Relaxed crystal structures

Ba2YO4 (I4/mmm), relaxed in r2SCAN:
{"group": "I4/mmm", "cell": {"a": 4.392, "c": 13.349}, "sites": [["Ba", "4e", 0, 0, 0.3578], ["Y", "2a", 0, 0, 0], ["O", "4c", 0, 0.5, 0], ["O", "4e", 0, 0, 0.1689]]}

Ca2RhO4 (I4/mmm), relaxed in r2SCAN:
{"group": "I4/mmm", "cell": {"a": 3.819, "c": 11.975}, "sites": [["Ca", "4e", 0, 0, 0.3529], ["Rh", "2a", 0, 0, 0], ["O", "4c", 0, 0.5, 0], ["O", "4e", 0, 0, 0.1687]]}

Li4Rh2B (I4/mmm), relaxed in r2SCAN:
{"group": "I4/mmm", "cell": {"a": 4.08, "c": 13.728}, "sites": [["Li", "4e", 0, 0, 0.3899], ["B", "2a", 0, 0, 0], ["Rh", "4c", 0, 0.5, 0], ["Li", "4e", 0, 0, 0.1567]]}

Li2Mg2Rh2B (I4/mmm), relaxed in r2SCAN:
{"group": "I4/mmm", "cell": {"a": 4.107, "c": 13.948}, "sites": [["Mg", "4e", 0, 0, 0.3804], ["B", "2a", 0, 0, 0], ["Rh", "4c", 0, 0.5, 0], ["Li", "4e", 0, 0, 0.1591]]}

Li2Mg2Rh2B (I4/mmm), relaxed in r2SCAN:
{"group": "I4/mmm", "cell": {"a": 4.075, "c": 13.64}, "sites": [["Li", "4e", 0, 0, 0.3886], ["B", "2a", 0, 0, 0], ["Rh", "4c", 0, 0.5, 0], ["Mg", "4e", 0, 0, 0.1657]]}

Na2Rh2Cd2B (I4/mmm), relaxed in r2SCAN:
{"group": "I4/mmm", "cell": {"a": 4.167, "c": 15.803}, "sites": [["Cd", "4e", 0, 0, 0.3877], ["B", "2a", 0, 0, 0], ["Rh", "4c", 0, 0.5, 0], ["Na", "4e", 0, 0, 0.1733]]}

Li2Rh2Zn2B (I4/mmm), relaxed in r2SCAN:
{"group": "I4/mmm", "cell": {"a": 4.055, "c": 13.395}, "sites": [["Zn", "4e", 0, 0, 0.3811], ["B", "2a", 0, 0, 0], ["Rh", "4c", 0, 0.5, 0], ["Li", "4e", 0, 0, 0.169]]}

Na2Rh2Ga2B (I4/mmm), relaxed in r2SCAN:
{"group": "I4/mmm", "cell": {"a": 4.071, "c": 15.306}, "sites": [["Ga", "4e", 0, 0, 0.3924], ["B", "2a", 0, 0, 0], ["Rh", "4c", 0, 0.5, 0], ["Na", "4e", 0, 0, 0.1807]]}

Na2Ru2Ge2B (I4/mmm), relaxed in r2SCAN:
{"group": "I4/mmm", "cell": {"a": 4.122, "c": 14.654}, "sites": [["Ge", "4e", 0, 0, 0.3948], ["B", "2a", 0, 0, 0], ["Ru", "4c", 0, 0.5, 0], ["Na", "4e", 0, 0, 0.1782]]}

Li2Ru2Ge2B (I4/mmm), relaxed in r2SCAN:
{"group": "I4/mmm", "cell": {"a": 4.09, "c": 13.071}, "sites": [["Ge", "4e", 0, 0, 0.3802], ["B", "2a", 0, 0, 0], ["Ru", "4c", 0, 0.5, 0], ["Li", "4e", 0, 0, 0.1721]]}

Li2Ru2Si2B (I4/mmm), relaxed in r2SCAN:
{"group": "I4/mmm", "cell": {"a": 4.07, "c": 12.843}, "sites": [["Si", "4e", 0, 0, 0.3868], ["B", "2a", 0, 0, 0], ["Ru", "4c", 0, 0.5, 0], ["Li", "4e", 0, 0, 0.1763]]}

Li2Ru2B3 (I4/mmm), relaxed in r2SCAN:
{"group": "I4/mmm", "cell": {"a": 4.021, "c": 10.973}, "sites": [["B", "4e", 0, 0, 0.4139], ["B", "2a", 0, 0, 0], ["Ru", "4c", 0, 0.5, 0], ["Li", "4e", 0, 0, 0.2008]]}

Li2Ru2BAs2 (I4/mmm), relaxed in r2SCAN:
{"group": "I4/mmm", "cell": {"a": 4.063, "c": 13.001}, "sites": [["As", "4e", 0, 0, 0.3747], ["B", "2a", 0, 0, 0], ["Ru", "4c", 0, 0.5, 0], ["Li", "4e", 0, 0, 0.173]]}

Li2Ru2Ge2B (I4mm), relaxed in r2SCAN:
{"group": "I4mm", "cell": {"a": 4.078, "c": 13.161}, "sites": [["Ru", "4b", 0, 0.5, 0], ["B", "2a", 0, 0, 0.0199], ["Li", "2a", 0, 0, 0.185], ["Li", "2a", 0, 0, 0.8381], ["Ge", "2a", 0, 0, 0.6248], ["Ge", "2a", 0, 0, 0.3871]]}

Li2Ru2Ge2B (I4/mmm), relaxed in r2SCAN:
{"group": "I4/mmm", "cell": {"a": 4.151, "c": 12.434}, "sites": [["Ge", "4e", 0, 0, 0.3813], ["B", "2a", 0, 0, 0], ["Ru", "4c", 0, 0.5, 0], ["Li", "4d", 0, 0.5, 0.25]]}

Li2Ru2Ge2B (Cmcm), relaxed in r2SCAN:
{"group": "Cmcm", "cell": {"a": 2.976, "b": 37.272, "c": 3.101}, "sites": [["B", "4c", 0, 0.0136, 0.25], ["Ru", "4c", 0, 0.4668, 0.25], ["Li", "4c", 0, 0.073, 0.25], ["Ge", "4c", 0, 0.3924, 0.25], ["Ru", "4c", 0, 0.1471, 0.25], ["Ge", "4c", 0, 0.3122, 0.25], ["Li", "4c", 0, 0.2274, 0.25]]}

Li2Ru2Ge2B (Cmcm), relaxed in r2SCAN:
{"group": "Cmcm", "cell": {"a": 3.101, "b": 36.316, "c": 3.168}, "sites": [["B", "4c", 0, 0.012, 0.25], ["Ru", "4c", 0, 0.4673, 0.25], ["Ge", "4c", 0, 0.0776, 0.25], ["Li", "4c", 0, 0.3884, 0.25], ["Ru", "4c", 0, 0.149, 0.25], ["Ge", "4c", 0, 0.3181, 0.25], ["Li", "4c", 0, 0.2248, 0.25]]}
